Relaxed point defects in Sc4CuGa3 (Amm2)

Each is one defect in a periodic cell, named by the atoms that it adds and removes. Nearby atoms may have rearranged, and its site needn't be the most stable one. Unless it was free, the lattice is the bulk crystal's, which may come from another functional.

One interstitial He atom (Cu2Ga6HeSc8, net moment 2.1 μB), relaxed in r2SCAN with the lattice free:
17
Lattice="0.0094 -1.7635 -5.2818 -0.0089 -5.3224 5.2924 -8.2549 -12.3917 -5.2513" pbc="T T T"
Sc -8.216 -14.156 -8.948
Sc -6.248 -12.48 -6.808
Cu -8.218 -14.104 -5.971
Ga -6.131 -10.681 -4.53
Ga -6.124 -14.096 -4.435
Sc -8.22 -15.937 -3.803
Sc -4.027 -8.86 -3.704
He -6.386 -15.952 -2.449
Sc -1.852 -3.552 -1.561
Sc -1.935 -7.078 -1.544
Sc -6.257 -14.077 -1.44
Ga -4.062 -12.342 -0.754
Ga -4.051 -8.913 -0.806
Cu 0.001 -5.379 -0.656
Ga -2.017 -8.871 0.796
Ga -2.038 -5.297 0.822
Sc -4.077 -10.613 1.687
